Relaxed crystal structures

Tl6TeO12 (R-3), relaxed in r2SCAN:
{"group": "R-3", "cell": {"a": 9.711, "c": 9.52}, "sites": [["Tl", "18f", 0.0445, 0.2581, 0.6509], ["Te", "3a", 0, 0, 0], ["O", "18f", 0.0227, 0.2244, 0.3989], ["O", "18f", 0.0384, 0.1832, 0.8885]]}

La6TeO12 (R-3), relaxed in r2SCAN:
{"group": "R-3", "cell": {"a": 10.354, "c": 9.927}, "sites": [["La", "18f", 0.0461, 0.2537, 0.6489], ["Te", "3a", 0, 0, 0], ["O", "18f", 0.0364, 0.2278, 0.4049], ["O", "18f", 0.0414, 0.176, 0.8931]]}

Bi6UO12 (R-3), relaxed in r2SCAN:
{"group": "R-3", "cell": {"a": 10.614, "c": 9.598}, "sites": [["Bi", "18f", 0.0438, 0.2336, 0.6564], ["U", "3a", 0, 0, 0], ["O", "18f", 0.0371, 0.1952, 0.3844], ["O", "18f", 0.0384, 0.1774, 0.877]]}

Tl6WO12 (R-3), relaxed in r2SCAN:
{"group": "R-3", "cell": {"a": 9.769, "c": 9.398}, "sites": [["Tl", "18f", 0.0419, 0.2558, 0.6517], ["W", "3a", 0, 0, 0], ["O", "18f", 0.02, 0.2228, 0.3971], ["O", "18f", 0.026, 0.1754, 0.886]]}

Tl6UO12 (R-3), relaxed in r2SCAN:
{"group": "R-3", "cell": {"a": 9.966, "c": 9.427}, "sites": [["Tl", "18f", 0.0341, 0.2511, 0.6445], ["U", "3a", 0, 0, 0], ["O", "18f", 0.0176, 0.2188, 0.395], ["O", "18f", 0.0189, 0.1836, 0.879]]}
